Relaxed structures from a DFT study of the coincidence interface of Mo(110) with TiN(001)

They can include metastable forms and reference structures, such as a clean host or a free molecule. Learned potentials proposed many of the starting structures, and made any amorphous part.

A slab (Mo45N40Ti40), relaxed in r2SCAN with the first 20 atoms held:
125
Lattice="8.1857 0 0 1.819 10.29 0 0 0 28.354" pbc="T T F"
Ti 2.045 0.004 22.355
N 4.092 0.004 22.355
Ti 6.138 0.004 22.355
N 8.184 0.004 22.355
N 2 2.062 22.355
Ti 4.046 2.062 22.355
N 6.093 2.062 22.355
Ti 8.139 2.062 22.355
Ti 1.954 4.12 22.355
N 4.001 4.12 22.355
Ti 6.047 4.12 22.355
N 8.093 4.12 22.355
N 1.909 6.178 22.355
Ti 3.955 6.178 22.355
N 6.002 6.178 22.355
Ti 8.048 6.178 22.355
Ti 1.863 8.236 22.355
N 3.91 8.236 22.355
Ti 5.956 8.236 22.355
N 8.003 8.236 22.355
Mo 0.319 1.034 7.302
Mo 3.046 1.033 7.293
Mo 5.772 1.033 7.302
Mo 2.14 3.606 7.285
Mo 4.851 3.611 7.298
Mo 7.579 3.6 7.295
Mo 1.227 6.175 7.288
Mo 3.955 6.178 7.3
Mo 6.683 6.182 7.288
Mo 3.059 8.746 7.298
Mo 5.771 8.751 7.285
Mo 8.517 8.757 7.295
Mo 1.207 2.306 9.415
Mo 3.945 2.333 9.415
Mo 6.674 2.33 9.416
Mo 3.042 4.892 9.422
Mo 5.754 4.91 9.429
Mo 8.499 4.888 9.386
Mo 2.156 7.447 9.429
Mo 4.869 7.465 9.422
Mo 7.597 7.468 9.386
Mo 3.965 10.024 9.415
Mo 9.422 10.027 9.416
Mo 6.704 10.051 9.415
Mo 3.046 1.033 11.618
Mo 2.075 3.549 11.635
Mo 4.801 3.624 11.641
Mo 1.263 6.173 11.602
Mo 6.648 6.184 11.602
Mo 3.11 8.733 11.641
Mo 5.836 8.808 11.635
Mo 0.307 0.976 11.675
Mo 5.784 1.091 11.675
Mo 7.541 3.67 11.676
Mo 8.555 8.687 11.676
Mo 3.955 6.178 11.817
Mo 0.501 2.481 13.717
Mo 7.409 9.876 13.717
Mo 3.935 2.196 13.814
Mo 5.967 4.375 13.827
Mo 2.411 4.634 13.836
Mo 5.499 7.723 13.836
Mo 1.943 7.982 13.827
Mo 3.975 10.161 13.814
Mo 8.048 6.178 13.872
Ti 6.11 2.071 15.763
Ti 9.986 10.286 15.763
Ti 2.02 2.082 15.906
N 8.155 2.069 15.874
Ti 8.131 4.145 15.911
Ti 7.965 8.212 15.911
Ti 5.89 10.275 15.906
N 7.941 10.288 15.874
N 2.03 0.001 15.978
N 4.061 2.065 15.978
Ti 4.027 4.145 16.01
N 6.07 4.118 15.995
N 1.991 4.154 16.031
Ti 1.936 6.187 16.04
Ti 5.974 6.17 16.04
N 8.048 6.178 16.028
N 1.841 8.239 15.995
Ti 3.883 8.212 16.01
N 5.919 8.203 16.031
N 3.955 6.178 16.14
Ti 6.142 0.009 18.048
N 8.178 0.013 18.033
N 6.099 2.054 18.033
Ti 8.135 2.057 18.048
Ti 2.027 0.016 18.071
N 4.087 0.004 18.073
N 2.004 2.063 18.073
Ti 4.064 2.051 18.071
Ti 1.958 4.115 18.147
N 4.009 4.112 18.122
Ti 6.064 4.097 18.101
N 8.102 4.117 18.082
N 1.906 6.185 18.136
N 6.005 6.172 18.136
Ti 8.048 6.178 18.101
N 3.901 8.245 18.122
Ti 5.952 8.242 18.147
N 7.994 8.24 18.082
Ti 1.847 8.26 18.101
Ti 3.955 6.178 18.195
Ti 4.092 0.008 20.247
Ti 1.999 2.059 20.247
N 2.043 0.008 20.272
N 6.138 0.007 20.258
Ti 8.18 0.013 20.254
N 4.049 2.059 20.272
Ti 6.097 2.054 20.254
N 8.139 2.06 20.258
N 1.954 4.119 20.296
Ti 4.004 4.11 20.254
N 6.051 4.114 20.282
Ti 8.094 4.109 20.255
Ti 1.907 6.181 20.259
N 3.955 6.178 20.33
Ti 6.003 6.176 20.259
N 8.048 6.178 20.291
N 1.859 8.243 20.282
Ti 3.906 8.247 20.254
N 5.956 8.238 20.296
Ti 8.002 8.248 20.255

A slab (Mo46N40Ti40), relaxed in r2SCAN with the first 20 atoms held:
126
Lattice="8.1857 0 0 1.819 10.29 0 0 0 28.354" pbc="T T F"
Ti 2.045 0.004 22.355
N 4.091 0.004 22.355
Ti 6.138 0.004 22.355
N 8.184 0.004 22.355
N 1.999 2.062 22.355
Ti 4.046 2.062 22.355
N 6.092 2.062 22.355
Ti 8.139 2.062 22.355
Ti 1.954 4.12 22.355
N 4 4.12 22.355
Ti 6.047 4.12 22.355
N 8.093 4.12 22.355
N 1.908 6.178 22.355
Ti 3.955 6.178 22.355
N 6.001 6.178 22.355
Ti 8.048 6.178 22.355
Ti 1.863 8.236 22.355
N 3.909 8.236 22.355
Ti 5.956 8.236 22.355
N 8.002 8.236 22.355
Mo 2.187 1.537 7.247
Mo 4.896 1.535 7.242
Mo 1.281 4.122 7.244
Mo 4 4.12 7.241
Mo 6.719 4.119 7.244
Mo 3.104 6.705 7.242
Mo 5.813 6.704 7.247
Mo 2.183 9.258 7.249
Mo 4.91 9.265 7.245
Mo 7.636 9.273 7.249
Mo 7.646 1.535 7.251
Mo 8.54 6.705 7.251
Mo 8.55 2.831 9.348
Mo 7.637 5.409 9.348
Mo 1.282 0.274 9.389
Mo 4 0.263 9.357
Mo 6.729 0.254 9.367
Mo 3.092 2.841 9.374
Mo 5.822 2.831 9.35
Mo 2.179 5.409 9.35
Mo 4.909 5.4 9.374
Mo 4 7.977 9.357
Mo 6.718 7.966 9.389
Mo 9.457 7.987 9.367
Mo 7.641 1.518 11.597
Mo 2.202 1.568 11.613
Mo 4.961 1.577 11.605
Mo 1.224 4.118 11.557
Mo 4 4.12 11.614
Mo 6.777 4.123 11.557
Mo 3.039 6.663 11.605
Mo 5.798 6.672 11.613
Mo 8.545 6.722 11.597
Mo 2.19 9.279 11.588
Mo 7.63 9.251 11.588
Mo 4.91 9.265 11.672
Mo 6.36 0.284 13.757
Mo 8.351 2.492 13.826
Mo 7.835 5.749 13.826
Mo 1.64 7.956 13.757
Mo 6.238 8.312 13.778
Mo 3.581 10.218 13.778
Mo 3.772 2.002 13.859
Mo 5.705 3.948 13.865
Mo 2.295 4.292 13.865
Mo 4.228 6.238 13.859
Ti 8.183 0.011 15.878
Ti 1.997 2.073 15.943
Ti 6.093 2.055 15.922
Ti 1.907 6.185 15.922
Ti 6.003 6.167 15.943
Ti 3.908 8.247 15.866
Ti 8.003 8.229 15.878
Ti 5.911 10.283 15.866
N 6.149 0.01 15.978
N 4.037 2.036 16.035
N 8.146 2.077 16.009
Ti 4 4.12 15.99
Ti 8.093 4.12 15.952
N 3.964 6.204 16.035
N 8.04 6.163 16.009
N 1.851 8.23 15.978
N 5.97 8.245 15.99
N 3.849 10.286 15.99
N 1.963 4.138 16.054
N 6.037 4.102 16.054
N 4.091 0 18.072
Ti 6.141 0.005 18.087
N 8.183 0.002 18.073
Ti 4.042 2.043 18.113
N 1.999 2.059 18.099
N 6.091 2.057 18.096
Ti 8.143 2.06 18.109
Ti 1.957 4.131 18.133
N 4 4.12 18.117
Ti 6.043 4.109 18.133
N 8.093 4.12 18.112
N 1.909 6.183 18.096
Ti 3.959 6.197 18.113
N 6.002 6.182 18.099
Ti 8.043 6.18 18.109
Ti 1.86 8.235 18.087
N 3.909 8.24 18.072
Ti 5.959 8.247 18.091
N 8.003 8.238 18.073
Ti 3.861 10.284 18.091
N 2.045 0.003 20.276
Ti 4.092 0.001 20.257
N 6.137 0.003 20.276
Ti 8.183 0.002 20.253
Ti 1.997 2.058 20.256
N 4.045 2.06 20.285
Ti 6.094 2.057 20.257
N 8.138 2.062 20.284
N 1.954 4.121 20.294
Ti 4 4.12 20.261
N 6.047 4.119 20.294
Ti 8.093 4.12 20.261
Ti 1.906 6.183 20.257
N 3.955 6.18 20.285
Ti 6.003 6.183 20.256
N 8.048 6.179 20.284
N 1.863 8.237 20.276
Ti 3.908 8.239 20.257
N 5.955 8.237 20.276
Ti 8.004 8.238 20.253

A slab (Mo47N40Ti40), relaxed in r2SCAN with the first 20 atoms held:
127
Lattice="8.1857 0 0 1.819 10.29 0 0 0 28.354" pbc="T T F"
N 1.97 2.055 22.355
Ti 4.016 2.055 22.355
N 6.062 2.055 22.355
Ti 8.109 2.055 22.355
Ti 1.924 4.113 22.355
N 3.97 4.113 22.355
Ti 6.017 4.113 22.355
N 8.063 4.113 22.355
N 1.879 6.171 22.355
Ti 3.925 6.171 22.355
N 5.971 6.171 22.355
Ti 8.018 6.171 22.355
Ti 1.833 8.229 22.355
N 3.88 8.229 22.355
Ti 5.926 8.229 22.355
N 7.972 8.229 22.355
Ti 3.834 10.287 22.355
N 5.88 10.287 22.355
Ti 7.927 10.287 22.355
N 9.973 10.287 22.355
Mo 2.578 2.307 7.114
Mo 5.282 2.321 7.116
Mo 8.021 2.311 7.123
Mo 1.655 4.872 7.094
Mo 4.374 4.892 7.102
Mo 7.096 4.898 7.094
Mo 8.94 7.444 7.094
Mo 3.476 7.45 7.102
Mo 6.195 7.47 7.094
Mo 2.568 10.022 7.116
Mo 5.272 10.035 7.114
Mo 8.014 10.032 7.123
Mo 7.108 1.026 9.22
Mo 0.74 3.602 9.204
Mo 3.468 3.586 9.24
Mo 6.19 3.595 9.215
Mo 2.567 6.188 9.228
Mo 5.283 6.155 9.228
Mo 8.018 6.171 9.2
Mo 1.66 8.748 9.215
Mo 7.11 8.741 9.204
Mo 4.382 8.757 9.24
Mo 1.656 1.028 9.253
Mo 4.375 1.024 9.253
Mo 8.009 2.39 11.447
Mo 1.651 4.919 11.405
Mo 6.199 7.424 11.405
Mo 8.027 9.952 11.447
Mo 2.489 2.258 11.535
Mo 5.304 2.311 11.5
Mo 4.364 4.803 11.472
Mo 7.126 4.884 11.461
Mo 3.486 7.539 11.472
Mo 8.91 7.459 11.461
Mo 2.546 10.032 11.5
Mo 5.361 10.085 11.535
Mo 5.199 6.091 13.473
Mo 2.651 6.252 13.473
Mo 6.323 3.672 13.684
Mo 9.713 8.67 13.684
Mo 2.112 0.013 13.845
Mo 3.919 2.04 13.845
Mo 1.536 3.791 13.763
Mo 8.018 6.171 13.754
Mo 6.314 8.552 13.763
Mo 5.983 0.383 13.898
Mo 8.233 1.67 13.898
N 3.925 6.171 15.432
Ti 3.971 4.148 15.705
Ti 3.879 8.195 15.705
Ti 8.054 4.081 15.919
Ti 1.826 6.17 15.935
Ti 6.024 6.173 15.935
N 8.018 6.171 15.937
Ti 7.982 8.262 15.919
Ti 4.059 0.01 16.006
Ti 1.972 2.042 16.006
N 4.004 2.088 16.009
Ti 6.068 2.081 16.02
N 1.923 4.101 15.966
N 6.014 4.101 15.962
N 1.836 8.242 15.962
N 5.927 8.242 15.966
N 3.846 10.254 16.009
Ti 9.967 10.262 16.02
N 6.095 0.023 16.073
N 8.122 2.03 16.073
N 4.06 0.002 18.112
N 1.971 2.051 18.112
Ti 4.004 2.086 18.106
N 6.06 2.061 18.12
Ti 8.121 2.057 18.147
Ti 1.936 4.121 18.091
N 3.97 4.129 18.054
Ti 6.006 4.122 18.111
N 8.066 4.117 18.087
N 1.889 6.171 18.069
N 5.961 6.172 18.069
Ti 8.018 6.171 18.068
Ti 1.844 8.22 18.111
N 3.88 8.213 18.054
Ti 5.914 8.222 18.091
N 7.97 8.226 18.087
Ti 3.846 10.257 18.106
Ti 7.915 10.285 18.147
N 9.976 10.282 18.12
Ti 3.925 6.171 18.17
Ti 1.97 2.058 20.248
Ti 1.878 6.17 20.23
Ti 5.972 6.172 20.23
Ti 5.88 10.285 20.248
N 4.016 2.057 20.287
Ti 6.062 2.06 20.253
N 8.108 2.056 20.299
N 1.926 4.115 20.278
Ti 3.971 4.116 20.266
N 6.016 4.118 20.279
Ti 8.064 4.118 20.259
N 3.925 6.171 20.271
N 8.018 6.171 20.275
N 1.834 8.225 20.279
Ti 3.879 8.227 20.266
N 5.924 8.227 20.278
Ti 7.972 8.225 20.259
N 3.834 10.285 20.287
N 7.927 10.287 20.299
Ti 9.974 10.283 20.253

A slab (Mo48N40Ti40), relaxed in r2SCAN with the first 20 atoms held:
128
Lattice="8.1857 0 0 1.819 10.29 0 0 0 28.354" pbc="T T F"
Ti 2.012 -0.001 22.355
N 4.059 -0.001 22.355
Ti 6.105 -0.001 22.355
N 8.152 -0.001 22.355
N 1.967 2.057 22.355
Ti 4.013 2.057 22.355
N 6.06 2.057 22.355
Ti 8.106 2.057 22.355
Ti 1.921 4.115 22.355
N 3.968 4.115 22.355
Ti 6.014 4.115 22.355
N 8.061 4.115 22.355
N 1.876 6.173 22.355
Ti 3.922 6.173 22.355
N 5.969 6.173 22.355
Ti 8.015 6.173 22.355
Ti 1.83 8.231 22.355
N 3.877 8.231 22.355
Ti 5.923 8.231 22.355
N 7.97 8.231 22.355
Mo 2.967 3.086 6.947
Mo 1.164 0.504 6.977
Mo 3.879 0.508 6.981
Mo 6.604 0.516 6.977
Mo 5.691 3.097 6.955
Mo 8.43 3.075 6.955
Mo 2.056 5.664 6.981
Mo 4.771 5.668 6.977
Mo 7.517 5.656 6.977
Mo 3.877 8.231 7.005
Mo 6.603 8.226 7
Mo 9.336 8.236 7
Mo 2.045 1.771 9.069
Mo 4.801 1.774 9.08
Mo 7.511 1.797 9.072
Mo 1.134 4.398 9.08
Mo 3.89 4.402 9.069
Mo 6.609 4.376 9.072
Mo 8.425 6.948 9.106
Mo 2.968 6.96 9.14
Mo 5.701 6.953 9.116
Mo 2.052 9.51 9.116
Mo 4.786 9.502 9.14
Mo 7.514 9.514 9.106
Mo 2.967 3.086 11.087
Mo 1.095 0.466 11.308
Mo 5.746 3.033 11.31
Mo 8.374 3.139 11.31
Mo 4.84 5.706 11.308
Mo 3.896 0.426 11.416
Mo 6.617 0.544 11.376
Mo 7.503 5.628 11.376
Mo 2.038 5.746 11.416
Mo 6.661 8.244 11.357
Mo 9.278 8.218 11.357
Mo 3.877 8.231 11.479
Mo 2.07 2.005 13.126
Mo 3.865 4.168 13.126
Mo 4.686 1.733 13.577
Mo 1.249 4.439 13.577
Mo 7.715 1.908 13.683
Mo 6.405 4.264 13.683
Mo 8.065 6.636 13.746
Mo 7.874 9.826 13.746
Mo 5.797 8.163 13.834
Mo 1.957 8.3 13.834
Mo 3.769 6.463 13.928
Mo 3.985 10 13.928
Ti 1.968 2.074 15.836
Ti 3.966 4.098 15.836
N 4.038 2.043 15.922
N 8.096 2.04 15.904
N 1.897 4.129 15.922
N 6.024 4.132 15.904
Ti 1.848 6.18 15.946
Ti 5.971 6.178 15.934
Ti 5.906 10.282 15.946
Ti 9.968 10.284 15.934
N 2.025 -0.001 16.01
Ti 6.066 2.052 15.954
Ti 8.055 4.12 15.954
N 3.91 6.173 16.01
N 7.998 6.204 16
N 1.827 8.24 16.038
N 5.927 8.223 16.038
Ti 7.97 8.231 16.028
N 7.941 10.259 16
Ti 3.877 8.231 16.063
Ti 2.015 0.02 18.102
N 4.061 0.004 18.097
Ti 6.109 0.002 18.127
N 8.156 0.001 18.093
N 1.969 2.062 18.055
Ti 4.014 2.065 18.077
N 6.06 2.061 18.078
Ti 8.112 2.051 18.073
Ti 1.921 4.108 18.077
N 3.966 4.11 18.055
Ti 6.009 4.122 18.073
N 8.06 4.111 18.078
N 1.874 6.169 18.097
Ti 3.92 6.153 18.102
N 5.964 6.171 18.093
Ti 8.011 6.17 18.127
Ti 1.828 8.235 18.131
N 3.877 8.231 18.131
Ti 5.926 8.228 18.131
N 7.97 8.231 18.125
Ti 6.058 2.061 20.239
Ti 8.062 4.111 20.239
N 2.013 0.003 20.28
Ti 4.059 0.006 20.259
N 6.106 0.002 20.288
Ti 8.154 0.005 20.256
Ti 1.969 2.061 20.25
N 4.014 2.061 20.274
N 8.107 2.059 20.273
N 1.921 4.112 20.274
Ti 3.965 4.111 20.25
N 6.013 4.113 20.273
Ti 1.876 6.166 20.259
N 3.922 6.17 20.28
Ti 5.966 6.168 20.256
N 8.015 6.171 20.288
N 1.83 8.231 20.294
Ti 3.877 8.231 20.255
N 5.923 8.232 20.294
Ti 7.97 8.231 20.255

A slab (Mo46N40Ti40), relaxed in r2SCAN with the first 20 atoms held:
126
Lattice="8.1857 0 0 1.819 10.29 0 0 0 28.354" pbc="T T F"
Ti 2.043 0.006 22.355
N 4.09 0.006 22.355
Ti 6.136 0.006 22.355
N 8.182 0.006 22.355
N 1.998 2.064 22.355
Ti 4.044 2.064 22.355
N 6.091 2.064 22.355
Ti 8.137 2.064 22.355
Ti 1.952 4.122 22.355
N 3.999 4.122 22.355
Ti 6.045 4.122 22.355
N 8.092 4.122 22.355
N 1.907 6.18 22.355
Ti 3.953 6.18 22.355
N 6 6.18 22.355
Ti 8.046 6.18 22.355
Ti 1.861 8.239 22.355
N 3.908 8.239 22.355
Ti 5.954 8.239 22.355
N 8.001 8.239 22.355
Mo 4.991 1.285 7.241
Mo 4.091 3.86 7.245
Mo 6.806 3.859 7.246
Mo 3.193 6.444 7.246
Mo 5.908 6.443 7.245
Mo 5.007 9.018 7.241
Mo 2.275 1.284 7.25
Mo 7.731 1.293 7.251
Mo 1.369 3.857 7.251
Mo 8.629 6.446 7.251
Mo 2.268 9.01 7.251
Mo 7.723 9.019 7.25
Mo 1.367 0.014 9.376
Mo 4.09 0.006 9.358
Mo 6.812 -0.001 9.376
Mo 3.189 2.589 9.384
Mo 5.909 2.579 9.352
Mo 8.64 2.572 9.359
Mo 2.268 5.152 9.354
Mo 4.999 5.151 9.377
Mo 7.73 5.151 9.354
Mo 4.09 7.724 9.352
Mo 6.81 7.714 9.384
Mo 9.544 7.731 9.359
Mo 2.291 1.294 11.585
Mo 7.732 1.271 11.592
Mo 1.347 3.834 11.591
Mo 4.096 3.889 11.619
Mo 6.878 3.871 11.569
Mo 3.12 6.432 11.569
Mo 5.902 6.414 11.619
Mo 8.651 6.469 11.591
Mo 2.266 9.032 11.592
Mo 7.707 9.009 11.585
Mo 5.034 1.34 11.654
Mo 4.965 8.963 11.654
Mo 6.384 0.167 13.753
Mo 3.736 2.019 13.817
Mo 8.349 2.449 13.785
Mo 1.649 7.854 13.785
Mo 6.263 8.284 13.817
Mo 3.614 10.136 13.753
Mo 5.731 4.033 13.858
Mo 2.207 4.492 13.873
Mo 7.791 5.811 13.873
Mo 4.267 6.27 13.858
Ti 4.09 0.006 15.84
Ti 8.182 0.006 15.872
Ti 1.998 2.077 15.899
Ti 6.086 2.054 15.89
Ti 3.912 8.249 15.89
Ti 8.001 8.226 15.899
N 2.03 0.002 15.98
N 6.15 0.011 15.98
N 4.029 2.048 16.01
N 8.146 2.073 15.989
N 1.959 4.14 16.048
Ti 3.997 4.127 15.977
N 6.036 4.097 16.044
Ti 8.095 4.112 15.952
Ti 1.904 6.191 15.952
N 3.962 6.206 16.044
Ti 6.001 6.176 15.977
N 8.039 6.163 16.048
N 1.852 8.23 15.989
N 5.969 8.255 16.01
Ti 2.041 0.001 18.086
N 4.09 0.006 18.066
Ti 6.138 0.011 18.086
N 8.182 0.006 18.071
Ti 4.041 2.047 18.099
N 1.997 2.062 18.085
N 6.09 2.058 18.081
Ti 8.139 2.062 18.094
Ti 1.958 4.126 18.124
N 3.998 4.12 18.111
Ti 6.04 4.106 18.123
N 8.09 4.121 18.111
N 1.908 6.182 18.111
Ti 3.958 6.197 18.123
N 6 6.183 18.111
Ti 8.04 6.177 18.124
Ti 1.859 8.241 18.094
N 3.909 8.245 18.081
N 8.002 8.241 18.085
Ti 5.957 8.256 18.099
N 2.044 0.006 20.274
Ti 4.09 0.006 20.256
N 6.136 0.006 20.274
Ti 8.182 0.006 20.251
Ti 1.995 2.06 20.256
N 4.044 2.063 20.279
Ti 6.093 2.06 20.257
N 8.137 2.063 20.279
N 1.952 4.122 20.292
Ti 3.997 4.12 20.258
N 6.045 4.121 20.29
Ti 8.092 4.119 20.26
Ti 1.906 6.183 20.26
N 3.954 6.182 20.29
Ti 6.001 6.183 20.258
N 8.047 6.181 20.292
N 1.862 8.24 20.279
Ti 3.906 8.243 20.257
N 5.954 8.24 20.279
Ti 8.003 8.243 20.256

A slab (Mo46N40Ti40), relaxed in r2SCAN with the first 20 atoms held:
126
Lattice="8.1857 0 0 1.819 10.29 0 0 0 28.354" pbc="T T F"
Ti 2.045 0.003 22.355
N 4.091 0.003 22.355
Ti 6.138 0.003 22.355
N 8.184 0.003 22.355
N 1.999 2.061 22.355
Ti 4.046 2.061 22.355
N 6.092 2.061 22.355
Ti 8.139 2.061 22.355
Ti 1.954 4.119 22.355
N 4 4.119 22.355
Ti 6.047 4.119 22.355
N 8.093 4.119 22.355
N 1.908 6.178 22.355
Ti 3.955 6.178 22.355
N 6.001 6.178 22.355
Ti 8.048 6.178 22.355
Ti 1.863 8.236 22.355
N 3.909 8.236 22.355
Ti 5.956 8.236 22.355
N 8.002 8.236 22.355
Mo 2.091 1.799 7.246
Mo 4.806 1.797 7.248
Mo 1.193 4.383 7.248
Mo 3.908 4.382 7.246
Mo 3.008 6.957 7.242
Mo 4.811 9.514 7.242
Mo 7.555 1.796 7.252
Mo 6.63 4.385 7.252
Mo 8.454 6.949 7.252
Mo 5.724 6.958 7.251
Mo 2.095 9.513 7.251
Mo 7.55 9.522 7.252
Mo 1.19 0.528 9.385
Mo 3.909 0.518 9.354
Mo 6.64 0.511 9.36
Mo 3 3.09 9.379
Mo 5.731 3.09 9.356
Mo 8.454 3.091 9.356
Mo 2.09 5.663 9.354
Mo 4.81 5.653 9.385
Mo 7.545 5.67 9.36
Mo 3.909 8.236 9.359
Mo 6.632 8.228 9.377
Mo 9.373 8.243 9.377
Mo 2.097 1.828 11.621
Mo 4.879 1.81 11.57
Mo 7.534 1.773 11.592
Mo 1.121 4.371 11.57
Mo 3.903 4.353 11.621
Mo 6.652 4.408 11.592
Mo 5.708 6.948 11.586
Mo 8.452 6.971 11.593
Mo 2.111 9.523 11.586
Mo 7.552 9.5 11.593
Mo 2.966 6.902 11.656
Mo 4.853 9.569 11.656
Mo 6.349 0.388 13.785
Mo 7.837 5.793 13.785
Mo 4.263 6.221 13.818
Mo 1.616 8.075 13.754
Mo 6.203 8.396 13.754
Mo 3.556 10.25 13.818
Mo 3.734 1.973 13.86
Mo 8.393 2.43 13.875
Mo 5.793 3.75 13.875
Mo 2.266 4.208 13.86
Ti 3.909 8.236 15.841
Ti 8.184 0.015 15.901
Ti 1.913 6.189 15.892
Ti 6.001 6.166 15.901
Ti 8.002 8.236 15.875
Ti 5.906 10.282 15.892
N 6.147 0.012 15.989
N 4.037 2.036 16.044
Ti 1.998 2.066 15.979
Ti 6.095 2.05 15.954
N 8.145 2.079 16.048
N 1.962 4.145 16.044
Ti 4.002 4.115 15.979
N 6.04 4.102 16.048
Ti 8.09 4.131 15.954
N 3.97 6.194 16.009
N 8.038 6.169 15.989
N 1.849 8.231 15.98
N 5.969 8.24 15.98
N 3.849 10.277 16.009
Ti 6.14 0.001 18.096
N 8.183 0 18.084
Ti 4.04 2.046 18.124
N 1.999 2.059 18.111
N 6.091 2.06 18.111
Ti 8.145 2.065 18.124
Ti 1.959 4.135 18.124
N 4.001 4.122 18.111
Ti 6.04 4.116 18.124
N 8.095 4.121 18.111
N 1.909 6.184 18.08
Ti 3.958 6.195 18.1
N 6.002 6.181 18.084
Ti 8.045 6.18 18.096
Ti 1.861 8.231 18.089
N 3.909 8.236 18.066
Ti 5.958 8.24 18.089
N 8.002 8.236 18.071
Ti 3.861 10.276 18.1
N 5.909 10.287 18.08
N 2.045 0.002 20.279
N 6.137 0.002 20.279
Ti 8.181 -0.001 20.257
Ti 1.998 2.059 20.258
N 4.045 2.06 20.29
Ti 6.093 2.059 20.259
N 8.138 2.061 20.292
N 1.954 4.121 20.29
Ti 4.002 4.122 20.258
N 6.047 4.12 20.292
Ti 8.092 4.122 20.259
Ti 1.907 6.182 20.257
N 3.955 6.179 20.279
Ti 6.004 6.182 20.257
N 8.048 6.179 20.279
N 1.863 8.235 20.275
Ti 3.909 8.236 20.257
N 5.955 8.236 20.275
Ti 8.002 8.236 20.251
Ti 5.912 10.289 20.257

A periodic cell (Mo70N40Ti40), relaxed in r2SCAN with the first 32 atoms held:
150
Lattice="8.1857 0 0 1.819 10.29 0 0 0 22.2019" pbc="T T T"
Mo 4.084 3.925 1.111
Mo 5.913 6.376 1.111
Mo 2.296 1.405 1.219
Mo 7.702 8.897 1.219
Mo 7.676 1.218 1.426
Mo 5.025 1.286 1.382
Mo 6.889 3.855 1.402
Mo 3.109 6.447 1.402
Mo 4.973 9.015 1.382
Mo 2.322 9.083 1.426
Mo 1.296 3.852 1.473
Mo 8.702 6.45 1.473
N 4.089 0.006 20.855
N 6.087 2.062 20.915
N 3.911 8.239 20.915
N 8.182 0.006 21.033
Ti 6.169 0.065 21.027
Ti 4.034 2.011 20.983
Ti 6.021 4.098 21.026
Ti 3.977 6.203 21.026
Ti 5.964 8.29 20.983
Ti 3.829 10.237 21.027
N 2.019 2.011 21.074
Ti 8.172 2.113 21.125
N 4.009 4.092 21.107
N 8.087 4.114 21.113
Ti 1.993 4.152 21.085
Ti 8.005 6.149 21.085
N 1.911 6.188 21.113
N 5.989 6.209 21.107
Ti 1.826 8.188 21.125
N 7.979 8.29 21.074
Mo 4.089 0.006 3.468
Mo 3.177 2.603 3.516
Mo 5.88 2.581 3.501
Mo 4.999 5.151 3.498
Mo 4.118 7.721 3.501
Mo 6.821 7.698 3.516
Mo 1.369 0.045 3.564
Mo 0.457 2.552 3.577
Mo 2.301 5.143 3.554
Mo 7.696 5.158 3.554
Mo 9.541 7.749 3.577
Mo 8.628 10.256 3.564
Mo 2.288 1.288 5.758
Mo 4.994 1.294 5.763
Mo 7.715 1.292 5.776
Mo 1.361 3.861 5.771
Mo 4.097 3.864 5.76
Mo 6.809 3.864 5.764
Mo 3.189 6.437 5.764
Mo 5.901 6.437 5.76
Mo 8.637 6.44 5.771
Mo 2.282 9.009 5.776
Mo 5.004 9.007 5.763
Mo 7.71 9.013 5.758
Mo 1.367 0.008 7.995
Mo 4.089 0.006 7.979
Mo 6.812 0.003 7.995
Mo 0.462 2.574 7.978
Mo 3.186 2.584 8.004
Mo 5.903 2.579 7.982
Mo 7.722 5.148 7.981
Mo 2.276 5.153 7.981
Mo 4.999 5.151 8.002
Mo 4.095 7.722 7.982
Mo 6.812 7.717 8.004
Mo 9.536 7.727 7.978
Mo 2.293 1.291 10.197
Mo 7.732 1.27 10.205
Mo 1.344 3.829 10.208
Mo 4.094 3.891 10.231
Mo 6.889 3.877 10.178
Mo 3.108 6.424 10.178
Mo 5.903 6.41 10.231
Mo 8.653 6.472 10.208
Mo 2.266 9.032 10.205
Mo 7.705 9.01 10.197
Mo 5.032 1.339 10.251
Mo 4.965 8.962 10.251
Mo 6.4 0.15 12.36
Mo 3.729 2.036 12.427
Mo 8.362 2.44 12.394
Mo 1.635 7.861 12.394
Mo 6.269 8.265 12.427
Mo 3.598 10.151 12.36
Mo 5.728 4.027 12.474
Mo 2.204 4.516 12.487
Mo 7.794 5.785 12.487
Mo 4.27 6.274 12.474
Ti 4.089 0.006 14.443
Ti 8.182 0.006 14.488
Ti 1.996 2.082 14.516
Ti 6.088 2.057 14.515
Ti 3.909 8.244 14.515
Ti 8.002 8.219 14.516
N 2.028 0.002 14.565
N 6.15 0.009 14.565
N 4.027 2.05 14.6
N 8.147 2.074 14.585
Ti 3.993 4.133 14.6
N 6.036 4.097 14.649
Ti 8.098 4.114 14.586
Ti 1.9 6.188 14.586
N 3.962 6.204 14.649
Ti 6.005 6.168 14.6
N 1.851 8.227 14.585
N 5.971 8.251 14.6
N 1.959 4.14 14.662
N 8.039 6.161 14.662
N 4.089 0.006 16.638
Ti 2.037 -0.001 16.67
Ti 6.142 0.012 16.67
N 8.182 0.006 16.677
Ti 4.039 2.048 16.69
N 1.996 2.063 16.708
N 6.092 2.059 16.677
Ti 8.142 2.063 16.692
Ti 6.037 4.107 16.738
N 8.09 4.121 16.749
N 1.907 6.18 16.749
Ti 3.961 6.194 16.738
Ti 1.855 8.238 16.692
N 3.906 8.242 16.677
N 8.002 8.238 16.708
Ti 5.959 8.253 16.69
Ti 1.96 4.126 16.753
N 3.998 4.121 16.75
N 6 6.18 16.75
Ti 8.037 6.175 16.753
N 2.04 0.006 18.841
Ti 4.089 0.006 18.839
N 6.138 0.005 18.841
N 4.043 2.06 18.848
N 5.955 8.241 18.848
Ti 8.182 0.006 18.881
Ti 1.985 2.054 18.908
Ti 6.103 2.053 18.856
N 8.14 2.058 18.881
N 1.95 4.118 18.926
Ti 3.991 4.115 18.929
N 6.048 4.122 18.894
Ti 8.101 4.11 18.907
Ti 1.897 6.191 18.907
N 3.95 6.179 18.894
Ti 6.007 6.186 18.929
N 8.048 6.183 18.926
N 1.858 8.243 18.881
Ti 3.895 8.248 18.856
Ti 8.013 8.248 18.908
